Relaxed crystal structures

BeSiBN3 (C222), relaxed in r2SCAN:
{"group": "C222", "cell": {"a": 3.884, "b": 11.857, "c": 3.871}, "sites": [["B", "2a", 0, 0, 0], ["B", "2c", 0.5, 0, 0.5], ["Si", "4g", 0, 0.3376, 0], ["Be", "4h", 0, 0.162, 0.5], ["N", "8l", 0.2488, 0.074, 0.2527], ["N", "4k", 0.25, 0.25, 0.7497]]}
